Relaxed point defects in ScIn2Tl3Se6 (P-3m1)

Each is one defect in a periodic cell, named by the atoms that it adds and removes. Nearby atoms may have rearranged, and its site needn't be the most stable one. Unless it was free, the lattice is the bulk crystal's, which may come from another functional.

One interstitial Sc atom (In14Sc8Se42Tl21, charge +2, atomic moments summing to 0.6 μB), relaxed in r2SCAN+rVV10:
85
Lattice="7.976 6.9074 0 9.97 -3.4537 0 -3.988 0 -22.9522" pbc="T T T"
Se 3.988 -2.308 -21.486
Se 5.978 1.141 -21.486
Se -1.983 1.153 -21.501
Se 1.989 1.178 -21.493
Se 9.957 1.155 -21.494
Se 3.988 4.599 -21.482
Se 7.99 4.628 -21.472
Tl 5.974 -1.169 -19.257
Tl 2.053 -1.115 -19.25
Tl -0.011 2.314 -19.242
Tl 3.991 2.292 -19.187
Tl 7.938 2.333 -19.25
Tl 11.952 2.26 -19.243
Tl 5.976 5.765 -19.246
Se 9.957 3.475 -16.969
Se 0.042 -0.001 -16.89
Se 7.931 0.057 -16.884
Se 1.946 3.411 -16.85
Se 13.913 3.434 -16.868
Se 4.072 -0.002 -16.806
Se 5.945 3.523 -16.824
In 7.969 -2.296 -15.599
In 9.921 1.199 -15.415
In 8.01 4.616 -15.394
In 11.927 4.56 -15.377
In 2.038 1.126 -15.341
In 5.978 1.225 -15.309
In 3.913 4.586 -15.328
Se 2.021 -1.176 -13.852
Se 11.88 2.276 -13.848
Se 7.962 2.37 -13.842
Se 6 -1.157 -13.664
Se 9.931 -1.138 -13.738
Se 3.963 2.307 -13.745
Se 5.982 5.773 -13.7
Sc 7.993 -2.311 -12.449
Tl 9.993 3.47 -11.552
Tl 4.065 -0.015 -11.468
Tl 5.927 3.534 -11.466
Tl 1.953 3.345 -11.429
Tl 0.476 -0.217 -11.204
Tl 7.991 0.521 -11.188
Tl 13.506 3.174 -11.197
Se 7.977 -2.311 -9.676
Se 7.998 4.545 -9.166
Se 2.059 1.145 -9.103
Se 5.939 1.179 -9.142
Se 10.044 1.187 -9.146
Se 3.964 4.539 -9.111
Se 11.911 4.601 -9.119
In 5.936 -1.132 -7.701
In 10.038 -1.129 -7.695
In 5.994 5.678 -7.717
In 8.005 2.267 -7.571
In 11.996 2.328 -7.509
In 9.944 5.738 -7.514
In 3.995 2.293 -7.438
Se 7.991 -0.1 -6.246
Se -0.096 0.026 -6.219
Se 14.071 3.489 -6.207
Se 6.02 3.444 -6.059
Se 3.995 -0.029 -6.009
Se 11.954 0.007 -6.013
Se 9.958 3.431 -6.014
Tl 7.987 -2.29 -3.76
Tl 1.944 1.107 -3.768
Tl 6.036 1.133 -3.765
Tl 13.973 1.198 -3.768
Tl 9.92 1.116 -3.719
Tl 12.013 4.555 -3.739
Tl 7.98 4.658 -3.739
Se 5.988 -1.156 -1.486
Se 9.965 -1.166 -1.474
Se 3.986 2.297 -1.548
Se 7.979 2.322 -1.482
Se 11.949 2.284 -1.489
Se 15.95 2.309 -1.481
Se 9.995 5.734 -1.482
Sc 4.002 0.012 -0.027
Sc 7.975 0.006 -0.012
Sc 11.962 -0.01 -0.027
Sc 9.972 3.448 0.001
Sc 5.973 3.461 -0.027
Sc 13.954 3.456 -0.012
Sc 7.983 6.896 -0.009

One interstitial Tl atom (In14Sc7Se42Tl22, charge +1), relaxed in r2SCAN+rVV10:
85
Lattice="7.976 6.9074 0 9.97 -3.4537 0 -3.988 0 -22.9522" pbc="T T T"
Se 3.982 -2.298 -21.492
Se -1.996 1.155 -21.487
Se 1.989 1.157 -21.475
Se 5.977 1.152 -21.491
Se 9.964 1.159 -21.482
Se 3.981 4.614 -21.485
Se 7.973 4.608 -21.49
Tl 1.985 -1.145 -19.225
Tl 5.971 -1.142 -19.237
Tl -0.018 2.308 -19.227
Tl 3.986 2.329 -19.241
Tl 7.948 2.308 -19.237
Tl 11.952 2.322 -19.234
Tl 5.986 5.757 -19.236
Se 3.965 0.034 -16.955
Se 1.976 3.469 -16.963
Se -0.034 0.001 -16.941
Se 7.927 0.025 -16.938
Se 5.964 3.48 -16.909
Se 9.911 3.46 -16.943
Se 13.959 3.476 -16.944
In 3.942 -2.28 -15.516
In 7.937 -2.288 -15.405
In 1.951 1.158 -15.431
In 5.976 1.173 -15.422
In 9.937 1.164 -15.43
In 3.941 4.602 -15.446
In 7.933 4.645 -15.401
Se 9.921 -1.127 -13.962
Se 1.978 -1.153 -13.889
Se 5.883 -1.145 -13.878
Se 3.959 2.274 -13.888
Se 11.926 2.366 -13.928
Se 7.942 2.339 -13.841
Se 5.896 5.755 -13.846
Tl 7.558 0.171 -11.79
Tl 2.577 3.878 -11.819
Tl -0.024 -0.571 -11.718
Tl 3.831 0.013 -11.432
Tl 10.02 3.337 -11.397
Tl 5.995 3.418 -11.358
Tl 14.022 3.613 -11.439
Tl 10.152 -1.123 -10.796
Se 8.005 -2.314 -9.079
Se 5.983 1.143 -9.127
Se 4.034 4.603 -9.061
Se 8.005 4.553 -9.105
Se 11.976 4.59 -9.133
Se 2.056 1.098 -8.978
Se 10.001 1.184 -9.02
In 5.985 -1.165 -7.593
In 6.01 5.739 -7.561
In 4.025 2.299 -7.525
In 7.971 2.279 -7.546
In 12.009 2.304 -7.536
In 10.002 5.706 -7.517
In 9.996 -1.173 -7.368
Se 0.003 -0.069 -5.998
Se 4.039 -0.029 -6.026
Se 7.95 -0.01 -6.025
Se 12.008 0.007 -5.98
Se 6.007 3.433 -6.026
Se 9.993 3.44 -6.015
Se 13.983 3.452 -6.046
Tl 11.967 4.6 -3.76
Tl 7.972 -2.312 -3.721
Tl 2.01 1.125 -3.727
Tl 5.967 1.139 -3.726
Tl 9.961 1.141 -3.718
Tl 13.975 1.168 -3.721
Tl 7.986 4.565 -3.708
Se 5.983 -1.157 -1.476
Se 9.973 -1.161 -1.483
Se 3.985 2.299 -1.475
Se 7.972 2.292 -1.465
Se 11.962 2.294 -1.483
Se 15.954 2.297 -1.474
Se 9.972 5.748 -1.474
Sc -0.002 0 -0.005
Sc 3.988 -0.005 -0.003
Sc 7.973 -0.006 -0.004
Sc 11.961 0.001 -0.007
Sc 5.979 3.454 0
Sc 9.965 3.451 -0.005
Sc 13.956 3.457 -0.009

One interstitial In atom (In15Sc7Se42Tl21, charge +3), relaxed in r2SCAN+rVV10:
85
Lattice="7.976 6.9074 0 9.97 -3.4537 0 -3.988 0 -22.9522" pbc="T T T"
Se 3.99 -2.31 -21.539
Se 5.99 1.127 -21.485
Se -1.99 1.168 -21.533
Se 1.991 1.162 -21.523
Se 9.998 1.169 -21.494
Se 4.014 4.609 -21.543
Se 7.963 4.628 -21.488
Tl 5.938 -1.222 -19.31
Tl 2.039 -1.139 -19.345
Tl 0.009 2.312 -19.322
Tl 3.98 2.33 -19.345
Tl 7.992 2.314 -19.336
Tl 12.071 2.298 -19.33
Tl 5.951 5.837 -19.325
Se 0.062 -0.024 -17.004
Se 7.877 -0.029 -17.04
Se 3.991 0.092 -16.975
Se 10.089 3.403 -17.044
Se 5.978 3.562 -17.034
Se 1.959 3.447 -16.947
Se 13.942 3.468 -16.686
In 9.858 1.097 -15.579
In 5.984 1.291 -15.567
In 8.101 4.529 -15.626
In 8.129 -2.293 -15.548
In 3.896 -2.137 -15.507
In 3.951 4.473 -15.455
In 1.984 1.165 -15.368
Se 7.976 2.312 -14
Se 1.922 -1.208 -13.92
Se 9.9 -1.114 -13.907
Se 4.03 2.279 -13.88
Se 6.116 5.728 -13.79
Se 5.86 -0.966 -13.731
Se 11.865 2.133 -13.723
In 13.942 3.48 -13.107
Tl 7.977 0.071 -11.471
Tl 6.022 3.427 -11.468
Tl 9.912 3.422 -11.465
Tl 3.852 0.003 -11.402
Tl 0.077 0.079 -11.426
Tl 1.987 3.326 -11.404
Tl 13.954 3.438 -10.433
Se 8.051 -2.262 -9.152
Se 5.93 1.123 -9.157
Se 10.03 1.125 -9.142
Se 3.979 4.51 -9.133
Se 11.896 4.633 -9.113
Se 7.987 4.665 -9.14
Se 1.989 1.144 -8.961
In 7.972 2.292 -7.681
In 5.991 -1.114 -7.561
In 6.01 5.707 -7.551
In 11.918 2.282 -7.524
In 10.052 -1.094 -7.433
In 3.998 2.179 -7.434
In 9.861 5.794 -7.416
Se 13.966 3.446 -6.16
Se 7.984 0.021 -6.098
Se 5.998 3.404 -6.093
Se 9.919 3.44 -6.077
Se 4 -0.092 -5.972
Se -0.091 0.02 -5.971
Se 12.025 0.029 -5.966
Tl 7.917 -2.269 -3.729
Tl 1.992 1.137 -3.718
Tl 5.998 1.147 -3.728
Tl 9.958 1.149 -3.734
Tl 14.016 1.184 -3.747
Tl 11.964 4.527 -3.735
Tl 7.958 4.578 -3.73
Se 5.964 -1.151 -1.497
Se 9.972 -1.151 -1.518
Se 3.997 2.314 -1.52
Se 7.991 2.29 -1.49
Se 11.975 2.28 -1.489
Se 15.958 2.313 -1.504
Se 9.987 5.732 -1.524
Sc 0.012 0 -0.066
Sc 3.984 0.009 -0.05
Sc 7.979 -0.006 -0.04
Sc 11.975 -0.003 -0.039
Sc 9.986 3.439 -0.033
Sc 5.993 3.461 -0.047
Sc 13.958 3.46 -0.033

One interstitial In atom (In15Sc7Se42Tl21, charge +1), relaxed in r2SCAN+rVV10:
85
Lattice="7.976 6.9074 0 9.97 -3.4537 0 -3.988 0 -22.9522" pbc="T T T"
Se 3.982 -2.298 -21.491
Se -1.997 1.161 -21.489
Se 1.985 1.158 -21.477
Se 5.976 1.156 -21.491
Se 9.966 1.161 -21.482
Se 3.987 4.612 -21.485
Se 7.975 4.61 -21.494
Tl 1.988 -1.131 -19.224
Tl 5.969 -1.124 -19.225
Tl -0.016 2.324 -19.223
Tl 3.978 2.336 -19.238
Tl 7.952 2.32 -19.234
Tl 11.958 2.324 -19.23
Tl 5.993 5.773 -19.234
Se 13.956 3.497 -16.951
Se -0.021 0.034 -16.934
Se 7.928 0.044 -16.94
Se 3.964 0.056 -16.948
Se 1.98 3.487 -16.948
Se 5.96 3.494 -16.912
Se 9.925 3.484 -16.947
In 3.95 -2.257 -15.51
In 7.943 -2.262 -15.412
In 1.958 1.183 -15.411
In 5.97 1.194 -15.42
In 9.943 1.189 -15.433
In 3.948 4.633 -15.44
In 7.94 4.669 -15.416
Se 9.919 -1.088 -13.959
Se 1.98 -1.128 -13.884
Se 5.899 -1.116 -13.87
Se 3.958 2.318 -13.87
Se 7.944 2.366 -13.859
Se 11.938 2.39 -13.918
Se 5.913 5.784 -13.859
Tl 7.684 0.15 -11.832
Tl 2.388 3.799 -11.819
Tl -0.01 -0.517 -11.729
Tl 3.856 0.026 -11.454
Tl 14.016 3.585 -11.485
Tl 10 3.348 -11.395
Tl 5.987 3.431 -11.413
In 10.096 -1.197 -10.611
Se 11.975 4.575 -9.153
Se 8.014 -2.333 -9.064
Se 5.989 1.122 -9.13
Se 8.01 4.527 -9.1
Se 4.034 4.578 -9.092
Se 2.033 1.086 -8.985
Se 9.993 1.129 -9.039
In 5.974 -1.167 -7.599
In 12.019 2.284 -7.57
In 6.013 5.701 -7.566
In 4.038 2.287 -7.545
In 7.965 2.261 -7.547
In 9.994 5.67 -7.527
In 9.992 -1.196 -7.286
Se 13.987 3.437 -6.072
Se 0.008 -0.103 -5.982
Se 4.018 -0.042 -6.042
Se 7.937 -0.017 -6.009
Se 12.029 0 -5.989
Se 6.002 3.418 -6.017
Se 10.009 3.402 -6.029
Tl 11.969 4.593 -3.775
Tl 7.965 -2.329 -3.712
Tl 2.012 1.12 -3.721
Tl 5.948 1.13 -3.722
Tl 9.967 1.133 -3.711
Tl 13.981 1.172 -3.722
Tl 7.993 4.536 -3.706
Se 5.984 -1.16 -1.475
Se 9.971 -1.164 -1.479
Se 3.984 2.304 -1.475
Se 7.97 2.285 -1.466
Se 11.963 2.297 -1.487
Se 15.959 2.291 -1.476
Se 9.973 5.748 -1.479
Sc 3.987 -0.003 -0.005
Sc 7.971 -0.008 0
Sc 11.96 0.007 -0.008
Sc 5.98 3.453 0.002
Sc 9.967 3.45 -0.008
Sc 13.958 3.454 -0.009
Sc 7.974 6.904 -0.003

One interstitial In atom (In15Sc7Se42Tl21, charge +2, atomic moments summing to 0.6 μB), relaxed in r2SCAN+rVV10:
85
Lattice="7.976 6.9074 0 9.97 -3.4537 0 -3.988 0 -22.9522" pbc="T T T"
Se 3.987 -2.31 -21.532
Se 5.986 1.129 -21.488
Se -1.994 1.166 -21.529
Se 1.988 1.159 -21.532
Se 9.994 1.169 -21.497
Se 4.006 4.608 -21.534
Se 7.964 4.627 -21.495
Tl 5.94 -1.208 -19.282
Tl 2.027 -1.137 -19.321
Tl 0.014 2.31 -19.306
Tl 3.967 2.309 -19.315
Tl 7.988 2.315 -19.32
Tl 12.056 2.298 -19.307
Tl 5.954 5.823 -19.305
Se 0.064 -0.012 -17.009
Se 7.919 -0.009 -17.043
Se 3.985 0.066 -16.973
Se 10.061 3.423 -17.041
Se 5.977 3.527 -17.044
Se 1.971 3.446 -16.948
Se 13.966 3.479 -16.724
In 8.127 -2.272 -15.56
In 8.08 4.543 -15.587
In 3.896 -2.181 -15.477
In 9.886 1.107 -15.539
In 5.98 1.273 -15.539
In 3.969 4.497 -15.467
In 1.995 1.161 -15.367
Se 8 2.315 -13.969
Se 1.947 -1.172 -13.898
Se 9.905 -1.145 -13.891
Se 4 2.323 -13.872
Se 5.895 -0.928 -13.79
Se 11.868 2.228 -13.798
Se 6.13 5.67 -13.848
In 14.009 3.512 -13.073
Tl 7.972 0.048 -11.483
Tl 6.023 3.415 -11.474
Tl 9.915 3.434 -11.498
Tl 3.874 0.009 -11.423
Tl 0.055 0.056 -11.424
Tl 1.997 3.375 -11.435
Tl 13.919 3.411 -10.378
Se 5.955 1.102 -9.157
Se 10.024 1.148 -9.151
Se 8.059 -2.27 -9.121
Se 3.985 4.454 -9.096
Se 7.973 4.634 -9.149
Se 11.863 4.666 -9.084
Se 1.968 1.143 -9.01
In 7.971 2.292 -7.675
In 5.988 -1.115 -7.554
In 10.033 -1.105 -7.471
In 3.996 2.187 -7.463
In 11.903 2.271 -7.519
In 6.017 5.699 -7.55
In 9.873 5.789 -7.448
Se 13.951 3.437 -6.161
Se 7.98 0.021 -6.086
Se 6.003 3.402 -6.071
Se 9.916 3.434 -6.063
Se 3.995 -0.069 -5.972
Se -0.072 0.006 -5.977
Se 11.993 0.012 -5.968
Tl 14.007 1.175 -3.765
Tl 7.922 -2.277 -3.746
Tl 1.991 1.137 -3.73
Tl 9.955 1.15 -3.745
Tl 6.004 1.155 -3.742
Tl 11.963 4.538 -3.747
Tl 7.969 4.578 -3.742
Se 5.965 -1.155 -1.502
Se 9.968 -1.155 -1.516
Se 3.991 2.314 -1.519
Se 7.987 2.292 -1.485
Se 11.971 2.282 -1.49
Se 15.955 2.311 -1.508
Se 9.981 5.733 -1.518
Sc 0.007 -0.002 -0.059
Sc 3.981 0.008 -0.05
Sc 7.975 -0.006 -0.039
Sc 11.97 -0.003 -0.038
Sc 9.981 3.44 -0.029
Sc 5.989 3.46 -0.046
Sc 13.956 3.459 -0.034

Se in place of one Sc atom (In14Sc6Se43Tl21, charge -1), relaxed in r2SCAN+rVV10:
84
Lattice="7.976 6.9074 0 9.97 -3.4537 0 -3.988 0 -22.9522" pbc="T T T"
Se -3.979 0.003 -22.945
Sc 7.974 -0.013 -22.948
Sc 3.93 0.016 -22.81
Sc 9.964 3.505 -22.816
Se -2.006 1.079 -21.583
Se 4.044 4.642 -21.586
Se 1.897 1.235 -21.485
Se 5.996 1.196 -21.47
Se 7.875 4.622 -21.534
Se 9.958 1.136 -21.43
Se 3.618 -2.079 -21.113
Tl 5.943 -1.152 -19.258
Tl 11.989 2.359 -19.253
Tl 1.74 -1.05 -19.166
Tl 7.966 2.345 -19.164
Tl 3.959 2.374 -19.207
Tl 5.96 5.805 -19.218
Tl -0.098 2.286 -19.148
Se 3.937 0.045 -16.91
Se 1.936 3.467 -16.873
Se 5.949 3.507 -16.862
Se 9.947 3.507 -16.877
Se 7.944 0.048 -16.838
Se -0.113 0.073 -16.751
Se 13.939 3.498 -16.847
In 3.96 -2.271 -15.36
In 5.933 1.187 -15.355
In 1.952 1.186 -15.325
In 9.936 1.189 -15.33
In 3.948 4.641 -15.339
In 7.948 4.638 -15.306
In 7.929 -2.261 -15.247
Se 1.99 -1.133 -13.793
Se 5.927 -1.108 -13.792
Se 3.954 2.322 -13.804
Se 7.944 2.335 -13.798
Se 11.934 2.32 -13.8
Se 9.947 -1.109 -13.732
Se 5.929 5.747 -13.733
Tl 0.011 -0.011 -11.489
Tl 3.984 0.016 -11.456
Tl 7.976 0.023 -11.469
Tl 11.964 0.002 -11.478
Tl 5.982 3.432 -11.488
Tl 9.974 3.437 -11.504
Tl 13.949 3.466 -11.467
Se 8.03 -2.292 -9.227
Se 2.026 1.137 -9.161
Se 6.014 1.12 -9.163
Se 10.003 1.133 -9.155
Se 4.012 4.565 -9.228
Se 8.031 4.562 -9.169
Se 11.968 4.587 -9.166
In 6.01 -1.183 -7.654
In 6.03 5.716 -7.711
In 10.012 -1.185 -7.619
In 4.022 2.268 -7.629
In 8.023 2.267 -7.603
In 12.007 2.269 -7.631
In 9.998 5.726 -7.602
Se 14.073 3.384 -6.206
Se 4.011 -0.05 -6.084
Se 8.008 -0.052 -6.095
Se 0.02 -0.043 -6.115
Se 12.022 -0.013 -6.086
Se 6.014 3.408 -6.121
Se 10.02 3.41 -6.049
Tl 5.99 1.111 -3.799
Tl 9.996 1.08 -3.753
Tl 14.06 1.174 -3.796
Tl 12.216 4.507 -3.8
Tl 8.007 -2.351 -3.735
Tl 1.968 1.098 -3.703
Tl 8.013 4.609 -3.693
Se 10.341 5.536 -1.847
Se 12.06 2.223 -1.476
Se 3.999 2.319 -1.53
Se 7.96 2.26 -1.489
Se 6.084 -1.168 -1.429
Se 9.916 -1.187 -1.369
Se 15.965 2.376 -1.374
Sc 3.998 -0.052 -0.144
Sc 10.026 3.439 -0.149
Sc 5.983 3.473 -0.015

Se in place of one In atom (In13Sc7Se43Tl21, charge +1), relaxed in r2SCAN+rVV10:
84
Lattice="7.976 6.9074 0 9.97 -3.4537 0 -3.988 0 -22.9522" pbc="T T T"
Sc 1.991 3.455 -22.949
Sc 5.977 3.45 -22.948
Sc 3.989 6.905 -22.95
Se 3.984 -2.294 -21.488
Se 5.984 1.146 -21.481
Se -1.99 1.153 -21.478
Se 1.995 1.153 -21.486
Se 9.967 1.159 -21.48
Se 3.985 4.606 -21.473
Se 7.977 4.611 -21.486
Tl 5.979 -1.152 -19.169
Tl 1.997 -1.141 -19.173
Tl -0.002 2.308 -19.17
Tl 3.99 2.293 -19.173
Tl 7.978 2.309 -19.169
Tl 11.969 2.317 -19.169
Tl 5.98 5.756 -19.168
Se -0.007 0.006 -16.851
Se 2 3.461 -16.866
Se 3.989 -0.001 -16.837
Se 7.968 0.01 -16.841
Se 5.988 3.453 -16.837
Se 9.974 3.472 -16.85
Se 13.967 3.463 -16.834
In 3.981 -2.297 -15.31
In 7.974 -2.302 -15.313
In 1.989 1.156 -15.335
In 5.981 1.155 -15.304
In 9.97 1.153 -15.34
In 3.985 4.608 -15.327
In 7.974 4.61 -15.323
Se 5.974 -1.152 -13.764
Se 9.966 -1.15 -13.794
Se 1.958 -1.139 -13.764
Se 3.976 2.305 -13.784
Se 7.998 2.314 -13.764
Se 11.949 2.293 -13.793
Se 5.977 5.731 -13.756
Tl -0.046 0.031 -11.495
Tl 3.972 0.009 -11.523
Tl 7.997 0.014 -11.526
Tl 5.984 3.402 -11.524
Tl 13.948 3.426 -11.531
Tl 1.997 3.454 -11.5
Tl 10.03 3.49 -11.501
Se 7.923 -2.275 -9.162
Se 1.997 1.149 -9.162
Se 9.988 1.164 -9.169
Se 4.013 4.596 -9.157
Se 8 4.599 -9.211
Se 5.983 1.089 -9.144
Se 12.027 4.64 -9.149
Se 5.99 -1.157 -7.645
In 9.982 -1.151 -7.646
In 3.978 2.303 -7.62
In 7.983 2.307 -7.641
In 11.979 2.283 -7.628
In 6.005 5.741 -7.644
In 9.971 5.742 -7.637
Se 0.014 -0.009 -6.117
Se 4.045 -0.041 -6.114
Se 7.937 -0.045 -6.126
Se 11.952 -0.009 -6.063
Se 5.977 3.444 -6.11
Se 9.968 3.433 -6.105
Se 13.973 3.487 -6.119
Tl 7.992 -2.318 -3.759
Tl 2.026 1.118 -3.766
Tl 9.933 1.13 -3.772
Tl 13.963 1.175 -3.758
Tl 7.976 4.6 -3.772
Tl 11.955 4.592 -3.752
Tl 5.997 1.155 -3.745
Se 5.983 -1.159 -1.496
Se 9.988 -1.167 -1.5
Se 3.988 2.309 -1.503
Se 7.978 2.302 -1.48
Se 11.948 2.286 -1.502
Se 15.952 2.293 -1.48
Se 9.967 5.747 -1.478
Sc 3.989 -0.002 -0.005
Sc 7.981 -0.001 -0.009
Sc 11.967 -0.004 -0.002
Sc 13.956 3.454 -0.009

Sc in place of one Se atom (In14Sc8Se41Tl21, charge +1), loosely relaxed in r2SCAN+rVV10:
84
Lattice="7.976 6.9074 0 9.97 -3.4537 0 -3.988 0 -22.9522" pbc="T T T"
Sc 0.068 -0.024 -22.945
Sc 8.014 -0.032 -22.937
Se 4.049 -2.347 -21.51
Se 2.081 1.124 -21.477
Se 10.022 1.128 -21.495
Se 4.039 4.565 -21.467
Se 8.077 4.583 -21.501
Se -1.955 1.116 -21.406
Se 6.048 1.135 -21.446
Tl 0.134 2.277 -19.271
Tl 11.993 2.256 -19.298
Tl 6.086 5.594 -19.276
Tl 2.172 -1.186 -19.178
Tl 5.942 -1.166 -19.181
Tl 8.069 2.315 -19.229
Tl 4.082 2.233 -19.064
Se 0.097 -0.102 -16.989
Se 8.086 -0.065 -17.045
Se 14.071 3.24 -17.018
Se 2.045 3.453 -16.837
Se 10.107 3.46 -16.761
Se 6.094 3.265 -16.686
Se 3.839 0.083 -16.63
In 8.054 -2.441 -15.683
In 9.999 1.176 -15.346
In 1.702 1.301 -15.327
In 4.098 4.424 -15.282
In 8.057 4.583 -15.349
In 12.285 4.21 -15.228
In 6.432 0.978 -15.134
Sc 4.065 -0.135 -14.032
Se 9.62 -1.113 -13.877
Se 5.945 5.848 -13.863
Se 12.037 1.928 -13.672
Se 1.697 -0.991 -13.577
Se 8.244 2.471 -13.621
Se 3.81 2.34 -13.457
Tl 13.816 3.804 -12.05
Tl 7.466 0.021 -11.876
Tl 10.142 3.504 -11.43
Tl 5.989 3.591 -11.429
Tl 11.684 -0.115 -11.347
Tl -0.163 0.081 -11.326
Tl 4.034 -0.057 -10.953
Se 3.935 4.665 -9.257
Se 7.901 -2.197 -9.155
Se 2.062 1.075 -9.176
Se 5.975 1.197 -9.158
Se 8.027 4.629 -9.173
Se 9.889 1.205 -9.126
Se 12.011 4.636 -9.038
In 4.002 2.368 -7.672
In 5.966 5.806 -7.726
In 9.884 -1.113 -7.629
In 11.957 2.265 -7.606
In 7.999 2.359 -7.563
In 5.983 -1.137 -7.511
In 9.997 5.752 -7.538
Se -0.012 0.026 -6.134
Se 11.949 -0.04 -6.138
Se 13.976 3.399 -6.057
Se 5.989 3.511 -6.141
Se 7.961 0.036 -6.031
Se 4.008 0.064 -6.04
Se 10.002 3.454 -6.014
Tl 8.004 -2.327 -3.781
Tl 1.994 1.126 -3.784
Tl 10.015 1.125 -3.755
Tl 13.96 1.098 -3.788
Tl 6.004 1.197 -3.773
Tl 8 4.622 -3.815
Tl 12.025 4.62 -3.794
Se 6.047 -1.16 -1.489
Se 10.03 -1.188 -1.458
Se 8.052 2.282 -1.483
Se 12.016 2.265 -1.483
Se 16.011 2.256 -1.496
Se 10.036 5.724 -1.464
Se 4.019 2.262 -1.45
Sc 8.043 -0.018 -0.013
Sc 6.041 3.411 -0.02
Sc 10.041 3.424 -0.005
Sc 14.024 3.429 -0.047
Sc 8.042 6.861 -0.004

Sc in place of one Se atom (In14Sc8Se41Tl21, charge +3), relaxed in r2SCAN+rVV10:
84
Lattice="7.976 6.9074 0 9.97 -3.4537 0 -3.988 0 -22.9522" pbc="T T T"
Se 4.021 -2.389 -21.523
Se 2.058 1.094 -21.512
Se 5.981 1.095 -21.509
Se 9.997 1.082 -21.526
Se 4.041 4.513 -21.473
Se 8.072 4.525 -21.504
Se -1.962 1.087 -21.401
Tl 7.957 2.141 -19.385
Tl 11.959 2.166 -19.413
Tl 2.099 -1.182 -19.332
Tl 5.911 -1.218 -19.322
Tl 0.087 2.241 -19.268
Tl 4.029 2.201 -19.266
Tl 6.14 5.545 -19.312
Se 14.087 3.186 -17.136
Se 7.894 -0.211 -17.017
Se 0.102 -0.114 -16.951
Se 9.833 3.315 -17.041
Se 6.14 3.112 -16.758
Se 2.013 3.508 -16.665
Se 3.883 -0.017 -16.556
In 11.986 4.309 -16.111
In 8.017 -2.542 -15.602
In 9.758 0.997 -15.563
In 4.241 4.292 -15.415
In 7.974 4.561 -15.318
In 1.634 1.27 -15.174
In 6.428 1.003 -14.925
Sc 4.069 -0.314 -13.907
Se 5.885 5.697 -13.891
Se 9.532 -1.113 -13.807
Se 8.544 2.426 -13.696
Se 12.714 4.089 -13.668
Se 1.575 -0.92 -13.56
Se 3.646 2.354 -13.532
Tl 7.555 -0.018 -11.656
Tl 11.752 0.174 -11.377
Tl 6.055 3.454 -11.387
Tl 10.266 3.58 -11.427
Tl -0.152 0.119 -11.253
Tl 14.141 3.475 -11.079
Tl 4.051 0.059 -10.919
Se 2.039 1.222 -9.266
Se 4.015 4.594 -9.191
Se 8.029 4.642 -9.178
Se 5.994 1.209 -9.08
Se 9.882 1.203 -9.098
Se 12.057 4.672 -9.062
Se 7.97 -2.143 -9.018
In 1.998 -1.127 -7.594
In 4.025 2.321 -7.573
In 11.952 2.281 -7.598
In 6.016 5.796 -7.62
In 9.943 -1.048 -7.517
In 8.017 2.376 -7.513
In 6.001 -1.119 -7.427
Se 0.039 0.044 -6.119
Se 3.952 0.032 -6.058
Se 12 -0.012 -6.105
Se 13.962 3.39 -6.065
Se 6.009 3.51 -6.078
Se 7.969 0.06 -5.957
Se 10.025 3.484 -6.049
Tl 7.994 -2.355 -3.784
Tl 2.007 1.13 -3.753
Tl 10.024 1.133 -3.753
Tl 13.987 1.102 -3.751
Tl 5.967 1.174 -3.757
Tl 8.037 4.614 -3.792
Tl 12.007 4.583 -3.772
Se 6.016 -1.203 -1.512
Se 10.011 -1.235 -1.484
Se 4.003 2.227 -1.459
Se 8.023 2.247 -1.521
Se 12.001 2.231 -1.487
Se 16.015 2.224 -1.501
Se 10.022 5.708 -1.467
Sc 8.008 -0.069 -0.069
Sc 6.027 3.383 -0.05
Sc 14.01 3.381 -0.07
Sc 4.038 -0.064 -0.013
Sc 11.987 -0.079 -0.023
Sc 10.019 3.398 -0.047
Sc 8.026 6.832 -0.013
